Relaxed structures from a DFT study of these cases:
- a full inhibitor layer of butylphosphonic acid (bound by BuPO3H2 + OH* → PC4H10O3* + H2O) on amorphous Ta2O5 with 4.7 OH per nm²
- an inhibitor layer of butylphosphonic acid (bound by BuPO3H2 + OH* → PC4H10O3* + H2O) on amorphous Ta2O5 with 4.7 OH per nm²

They can include metastable forms and reference structures, such as a clean host or a free molecule. Learned potentials proposed many of the starting structures, and made any amorphous part.

A slab (H12O66Ta24), relaxed in r2SCAN+rVV10 with the first 49 atoms held:
102
Lattice="11.1278 0 0 -0.443 11.4116 0 0 0 35" pbc="T T F"
H 3.724 9.519 6
H 2.882 7.387 6.176
O 2.842 9.295 6.318
O 2.924 6.495 6.567
H 0.595 9.244 6.573
H 1.854 0.684 7.546
O 0.745 9.534 7.479
H 6.773 5.905 7.679
O 9.882 7.999 7.74
O 7.698 6.181 7.752
O 4.599 10.291 7.785
O 2.536 0.328 8.125
O 4.84 5.154 8.054
Ta 2.679 9.712 8.248
Ta 3.183 6.081 8.387
O 7.596 0.341 8.471
O 9.711 10.951 8.577
H 5.228 4.593 8.747
O 1.61 5.16 8.701
O 10.525 2.332 8.774
O 10.202 5.142 8.752
Ta 9.133 6.652 8.841
O 3.209 7.957 8.753
Ta 5.841 0.005 9.033
O 1.934 2.64 8.963
Ta 10.502 9.309 9.037
O 4.866 1.625 9.154
Ta 9.224 1.087 9.33
Ta 0.371 3.85 9.551
O 7.918 2.576 9.663
O 1.227 9.525 9.707
Ta 3.028 1.444 9.814
O 8.508 8.423 9.819
O 3.427 10.754 9.916
O -0.254 7.551 10.129
O 3.652 5.793 10.381
O 8.093 5.995 10.474
O 5.946 4.169 10.618
O 5.814 10.594 10.649
Ta 7.89 4.029 10.814
O 9.86 3.814 10.904
O 9.649 0.663 11.041
O 5.704 8.032 10.97
O 10.435 9.963 11.014
O 1.763 1.004 11.234
O 3.557 2.826 11.165
O 1.224 3.877 11.188
Ta 7.494 7.897 11.373
O 2.809 8.551 11.393
Ta 0.81 8.427 11.545
Ta 4.327 4.613 11.551
Ta 4.377 9.512 11.611
Ta -0.208 11.405 12.216
O 1.217 6.759 12.401
O 7.702 9.412 12.463
O 3.76 11.203 12.509
O -0.042 2.032 12.559
O 8.009 3.508 12.586
Ta 1.952 2.717 12.716
O 10.201 8.1 12.715
O 0.994 9.984 12.723
O 5.369 5.526 12.885
Ta 10.041 3.594 12.977
O 2.923 4.593 12.951
O 9.953 5.433 12.999
O 7.693 6.829 13.002
O 4.823 9.001 13.343
O 3.568 2.276 13.68
O 9.699 11.111 13.692
O 1.618 0.871 13.77
O 0.792 3.926 13.839
Ta 1.749 5.841 14.015
Ta 3.463 0.366 14.077
Ta 9.653 7.023 14.086
O 3.074 7.153 14.209
Ta 8.195 10.158 14.156
O 6.696 11.302 14.242
Ta 6.478 5.965 14.326
O 9.403 3.173 14.753
O 0.154 6.669 14.911
O 8.651 8.492 14.967
O 2.892 10.062 15.01
Ta 3.994 8.53 15.146
O 8.328 5.686 15.16
O 6.275 4.301 15.262
O 5.663 7.26 15.276
O 4.811 0.781 15.466
O 2.337 5.277 15.815
Ta 8.015 3.787 15.86
Ta 6.518 0.351 16.058
O 5.411 9.698 16.139
O 7.35 2.048 16.225
O 7.993 10.759 16.17
H 1.868 4.6 16.31
H 6.088 9.101 16.482
H 2.978 6.88 16.767
O 3.333 7.789 16.764
H 8.391 10.308 16.918
O 8.538 4.228 17.62
O 6.362 0.174 17.966
H 8.401 3.686 18.401
H 5.494 10.857 18.423

A slab (C20H57O76P5Ta24), relaxed in r2SCAN+rVV10 with the first 49 atoms held:
182
Lattice="11.1278 0 0 -0.443 11.4116 0 0 0 35" pbc="T T F"
H 3.724 9.519 6
H 2.882 7.387 6.176
O 2.842 9.295 6.318
O 2.924 6.495 6.567
H 0.595 9.244 6.573
H 1.854 0.684 7.546
O 0.745 9.534 7.479
H 6.773 5.905 7.679
O 9.882 7.999 7.74
O 7.698 6.181 7.752
O 4.599 10.291 7.785
O 2.536 0.328 8.125
O 4.84 5.154 8.054
Ta 2.679 9.712 8.248
Ta 3.183 6.081 8.387
O 7.596 0.341 8.471
O 9.711 10.951 8.577
H 5.228 4.593 8.747
O 1.61 5.16 8.701
O 10.525 2.332 8.774
O 10.202 5.142 8.752
Ta 9.133 6.652 8.841
O 3.209 7.957 8.753
Ta 5.841 0.005 9.033
O 1.934 2.64 8.963
Ta 10.502 9.309 9.037
O 4.866 1.625 9.154
Ta 9.224 1.087 9.33
Ta 0.371 3.85 9.551
O 7.918 2.576 9.663
O 1.227 9.525 9.707
Ta 3.028 1.444 9.814
O 8.508 8.423 9.819
O 3.427 10.754 9.916
O -0.254 7.551 10.129
O 3.652 5.793 10.381
O 8.093 5.995 10.474
O 5.946 4.169 10.618
O 5.814 10.594 10.649
Ta 7.89 4.029 10.814
O 9.86 3.814 10.904
O 9.649 0.663 11.041
O 5.704 8.032 10.97
O 10.435 9.963 11.014
O 1.763 1.004 11.234
O 3.557 2.826 11.165
O 1.224 3.877 11.188
Ta 7.494 7.897 11.373
O 2.809 8.551 11.393
Ta 0.801 8.449 11.533
Ta 4.307 4.612 11.574
Ta 4.333 9.554 11.6
Ta -0.256 11.356 12.294
O 1.326 6.799 12.411
O 7.547 9.441 12.529
O 11.035 1.983 12.569
O 8.062 3.73 12.628
O 10.094 7.989 12.557
O 3.675 11.023 12.63
Ta 2 2.601 12.695
O 0.956 9.904 12.769
O 5.434 5.401 12.908
Ta 10.104 3.571 12.973
O 2.904 4.632 12.983
O 7.789 6.802 12.966
O 10.491 5.399 13.289
O 4.867 8.803 13.298
O 1.631 0.8 13.715
O 3.564 2.222 13.674
O 9.697 10.94 13.686
O 0.879 3.714 13.882
Ta 1.469 5.718 13.934
Ta 9.728 7.119 14.14
Ta 8.058 10.068 14.211
Ta 3.464 0.327 14.284
Ta 6.661 5.803 14.277
H 8.707 1.386 14.543
O 8.106 0.618 14.629
O 9.324 3.025 14.643
O 2.974 6.929 14.564
O 5.277 0.776 14.846
O 0.277 7.144 14.849
Ta 4.135 8.277 14.964
O 3.152 9.885 15.024
O 8.528 5.714 15.085
O 8.866 8.618 15.052
O 5.84 7.142 15.223
O 6.635 4.292 15.351
O 6.542 10.078 15.393
O 1.463 5.18 15.93
Ta 6.624 0.512 16.079
Ta 8.403 3.823 16.147
O 3.015 0.833 16.259
O 7.153 2.273 16.385
O 10.197 4.717 16.669
H 6.594 7.172 16.948
O 4.342 8.245 16.96
P 0.456 5.172 17.083
O 9.426 2.376 17.347
O 5.169 0.108 17.416
O 8.056 0.164 17.615
P 3.682 0.529 17.596
O 0.249 6.576 17.735
O 7.235 7.091 17.686
H 1.084 3.069 17.755
H 1.007 7.225 17.812
O 7.747 4.593 17.893
H 4.145 2.78 18.142
O 2.118 8.396 18.15
H 2.244 9.928 18.141
P 8.821 1.318 18.273
C 1.142 4.035 18.269
P 3.553 7.932 18.252
H 2.197 4.302 18.355
O 2.437 10.897 18.409
O 3.55 6.395 18.521
P 7.176 5.837 18.634
C 3.712 1.934 18.688
H 10.017 11.123 18.668
H 4.473 6.018 18.761
H 2.677 2.186 18.92
H 7.604 2.949 18.946
O 5.821 5.554 19.196
H 4.754 9.736 19.178
C 10.116 0.565 19.257
H 10.949 1.269 19.322
O 7.856 2.071 19.293
H 9.306 6.511 19.381
H 10.53 3.885 19.553
C 0.492 3.967 19.65
C 4.478 8.746 19.552
H 5.521 1.384 19.73
H 5.409 8.181 19.657
C 8.379 6.233 19.893
C 4.489 1.649 19.977
H 0.818 3.035 20.128
H 0.41 6.046 20.232
H 7.732 8.245 20.332
H 4.82 3.736 20.379
H 8.574 5.296 20.428
H 4.05 0.781 20.479
C 0.858 5.115 20.586
H 1.941 5.27 20.551
H 8.191 11.17 20.628
C 9.662 0.138 20.663
H 2.825 9.421 20.752
C 4.487 2.846 20.922
C 7.923 7.311 20.872
C 3.751 8.854 20.889
H 9.841 10.711 20.992
H 3.459 3.047 21.25
H 3.46 7.858 21.242
H 9.265 2.158 21.283
H 6.971 7.005 21.32
H 9.871 7.944 21.527
H 4.966 10.498 21.546
C 9.764 1.271 21.681
H 10.819 1.54 21.8
H 6.422 2.47 21.807
C 4.62 9.536 21.942
C 0.423 4.825 22.016
C 8.947 7.56 21.974
C 5.387 2.619 22.128
H 10.481 4.605 22.067
H 5.521 8.936 22.108
H 0.951 3.954 22.415
H 9.21 6.605 22.441
H 8.124 9.469 22.59
H 5.085 1.731 22.692
H 0.62 5.669 22.678
H 5.367 3.47 22.811
H 8.106 0.669 22.938
C 9.166 0.917 23.034
C 8.433 8.521 23.035
H 3 10.373 23.115
C 3.89 9.753 23.259
H 9.668 0.056 23.479
H 7.565 8.103 23.552
H 9.249 1.752 23.733
H 3.562 8.803 23.687
H 9.195 8.737 23.786
H 4.527 10.248 23.994
